Relaxed surfaces of Li2PbF6 (P-31m)

Miller indices refer to the conventional cell with roughly a = 5.0 Å, c = 4.6 Å. A slab's termination, or an adsorbate's site, needn't be the most stable one. Unless it was free, the lattice is the bulk crystal's, which may come from another functional.

A (10-10) slab (18 F, 6 Li and 3 Pb atoms), relaxed in r2SCAN+rVV10:
27
Lattice="4.6454 0 0 0 4.9678 0 0 0 25.9502" pbc="T T F"
F 3.444 1.526 7.195
F 1.202 3.442 7.195
Li 0 0 7.382
Pb 2.323 2.484 8.646
F 1.072 0.816 8.671
F 3.573 4.151 8.671
Li 0 0 10.132
F 3.519 1.639 10.129
F 1.126 3.328 10.129
F 1.107 0.845 11.515
Li 0 2.484 11.531
F 3.538 4.123 11.515
Pb 2.323 0 12.975
F 3.535 1.688 12.975
F 1.11 3.28 12.975
F 1.107 0.845 14.436
Li 0 2.484 14.419
F 3.538 4.123 14.436
Li 0 0 15.818
F 3.519 1.639 15.821
F 1.126 3.328 15.821
F 1.072 0.816 17.279
Pb 2.323 2.484 17.305
F 3.573 4.151 17.279
Li 0 0 18.568
F 3.444 1.526 18.755
F 1.202 3.442 18.755

A (10-11) slab (24 F, 8 Li and 4 Pb atoms), relaxed in r2SCAN+rVV10:
36
Lattice="4.9678 0 0 2.4839 6.3316 0 0 0 26.4076" pbc="T T F"
F 4.191 5.403 6.57
F 1.722 4.145 7.666
Li 2.616 2.616 8.148
F 3.372 0.799 8.188
Pb 5.038 5.177 8.354
F 4.262 3.22 8.654
Li 4.937 1.474 9.139
F 3.33 6.059 9.264
F 1.657 2.281 9.765
F 5.803 5.06 10.295
F 4.179 1.3 10.859
Li 2.5 5.801 11.029
F 3.321 4.042 11.361
Pb 2.477 2.165 11.682
F 1.627 0.286 11.899
Li 4.971 4.848 12.092
F 5.759 3.085 12.466
F 6.605 5.694 12.838
F 3.331 2.092 13.57
F 4.177 4.701 13.942
Li 4.965 2.938 14.316
F 0.857 1.169 14.509
Pb 2.491 5.621 14.726
F 1.647 3.745 15.046
Li 2.468 1.985 15.379
F 3.273 0.155 15.548
F 4.132 2.727 16.112
F 3.311 5.506 16.642
F 1.638 1.728 17.143
Li 4.999 6.312 17.269
F 5.674 4.566 17.754
Pb 4.898 2.609 18.054
F 4.079 0.656 18.219
Li 2.352 5.17 18.26
F 3.245 3.641 18.741
F 5.745 2.383 19.838

A (20-21) slab (36 F, 12 Li and 6 Pb atoms), relaxed in r2SCAN+rVV10:
54
Lattice="4.9678 0 0 2.4839 10.2385 0 0 0 27.8542" pbc="T T F"
F 4.181 10.107 7.211
F 3.56 1.978 8.204
F 6.695 9.224 8.571
Li 5.067 2.892 8.804
Pb 2.631 0.271 8.921
F 1.542 4.147 9.152
Li 2.645 8.033 9.549
F 0.948 1.398 9.569
F 4.283 8.756 9.846
F 3.312 6.256 10.105
F 4.172 3.445 10.448
F 3.38 0.744 10.829
Li 4.93 7.303 10.845
Pb 2.461 4.519 10.949
F 6.645 8.206 11.185
Li 5 1.747 11.256
F 5.757 5.67 11.476
F 1.641 2.81 11.814
F 0.85 0.174 12.151
Li 2.503 1.173 12.545
F 4.164 7.637 12.527
F 3.313 5.029 12.781
F 4.13 2.207 12.994
Pb 2.473 8.745 13.036
Li 4.965 6.008 13.292
F 5.745 9.84 13.49
F 6.601 7.011 13.813
F 5.819 4.427 14.042
F 1.707 1.598 14.364
Li 2.487 5.43 14.562
Pb 4.979 2.693 14.818
F 3.322 9.231 14.86
F 4.138 6.409 15.073
Li 2.465 0.027 15.309
F 3.287 3.802 15.327
F 4.118 1.026 15.703
F 5.811 8.628 16.041
F 1.694 5.768 16.379
Li 2.451 9.691 16.598
F 0.807 3.232 16.669
Pb 4.99 6.919 16.906
F 1.587 0.455 17.026
Li 2.522 4.135 17.01
F 3.28 7.993 17.406
F 4.14 5.182 17.749
F 3.169 2.683 18.008
Li 4.807 3.405 18.305
F 6.504 10.04 18.286
F 5.909 7.291 18.702
Pb 2.336 0.929 18.933
Li 2.384 8.546 19.05
F 0.756 2.214 19.283
F 3.891 9.46 19.65
F 3.27 1.331 20.643

A (2-1-12) slab (42 F, 14 Li and 7 Pb atoms), relaxed in r2SCAN+rVV10:
63
Lattice="6.8014 0 0 0 8.6044 0 0 0 27.5246" pbc="T T F"
F 1.863 1.59 7.331
F 1.863 7.014 7.331
F 4.016 0 8.425
Pb 1.878 0 8.541
F 6.573 0 8.799
Li 5.312 1.321 8.846
Li 5.312 7.283 8.846
F 6.265 2.866 8.871
F 6.265 5.739 8.871
F 1.936 1.418 10.127
F 1.842 4.302 10.054
F 1.936 7.186 10.127
Pb 6.558 4.302 10.295
Li 3.138 2.87 10.465
F 4.446 4.302 10.499
Li 3.138 5.734 10.465
F 4.595 1.477 10.636
F 4.595 7.127 10.636
F 6.793 0 11.78
F 6.792 2.868 11.796
F 6.792 5.737 11.796
Li 1.332 1.425 11.991
Li 1.332 7.18 11.991
Pb 4.738 0 12.112
F 2.729 2.832 12.314
F 2.729 5.773 12.314
F 2.686 0 12.373
F 5.001 4.302 13.462
F 4.979 1.47 13.558
F 4.979 7.135 13.558
Li 6.346 2.878 13.762
Pb 2.945 4.302 13.762
Li 6.346 5.726 13.762
F 0.911 1.47 13.967
F 0.911 7.135 13.967
F 0.889 4.302 14.063
F 3.204 0 15.151
F 3.161 2.832 15.211
F 3.161 5.773 15.211
Pb 1.152 0 15.413
Li 4.558 1.425 15.534
Li 4.558 7.18 15.534
F 5.898 0 15.745
F 5.899 2.868 15.729
F 5.899 5.737 15.729
F 1.295 1.477 16.889
F 1.295 7.127 16.889
F 1.444 4.302 17.026
Li 2.752 2.87 17.059
Li 2.752 5.734 17.059
Pb 6.133 4.302 17.229
F 3.954 1.418 17.398
F 3.954 7.186 17.398
F 4.048 4.302 17.471
F 6.119 0 18.725
Li 0.578 1.321 18.678
F 6.427 2.866 18.654
F 6.427 5.739 18.654
Li 0.578 7.283 18.678
Pb 4.012 0 18.983
F 1.874 0 19.1
F 4.027 1.59 20.194
F 4.027 7.014 20.194

A (10-10) slab (30 F, 10 Li and 5 Pb atoms), relaxed in r2SCAN+rVV10 with the first 15 atoms held:
45
Lattice="4.6454 0 0 0 4.9678 0 0 0 34.5547" pbc="T T F"
F 1.11 0.845 14.438
Li 0 2.484 14.409
F 3.536 4.123 14.438
Li 0 0 15.843
F 3.536 1.639 15.814
F 1.11 3.328 15.814
F 1.11 0.795 17.277
Pb 2.323 2.484 17.277
F 3.536 4.173 17.277
Li 0 0 18.711
F 3.536 1.639 18.74
F 1.11 3.328 18.74
F 1.11 0.845 20.117
Li 0 2.484 20.145
F 3.536 4.123 20.117
F 3.444 1.526 7.195
F 1.202 3.442 7.195
Li 0 0 7.382
Pb 2.323 2.484 8.645
F 1.072 0.816 8.671
F 3.573 4.151 8.671
Li 0 0 10.132
F 3.52 1.64 10.128
F 1.125 3.328 10.128
F 1.107 0.845 11.514
Li 0 2.484 11.53
F 3.539 4.123 11.514
Pb 2.323 0 12.976
F 3.536 1.688 12.974
F 1.11 3.279 12.974
Pb 2.323 0 21.579
F 3.536 1.688 21.581
F 1.11 3.279 21.581
F 1.107 0.845 23.04
Li 0 2.484 23.024
F 3.539 4.123 23.04
Li 0 0 24.423
F 3.52 1.64 24.427
F 1.125 3.328 24.427
F 1.072 0.816 25.884
Pb 2.323 2.484 25.91
F 3.573 4.151 25.884
Li 0 0 27.173
F 3.444 1.526 27.36
F 1.202 3.442 27.36
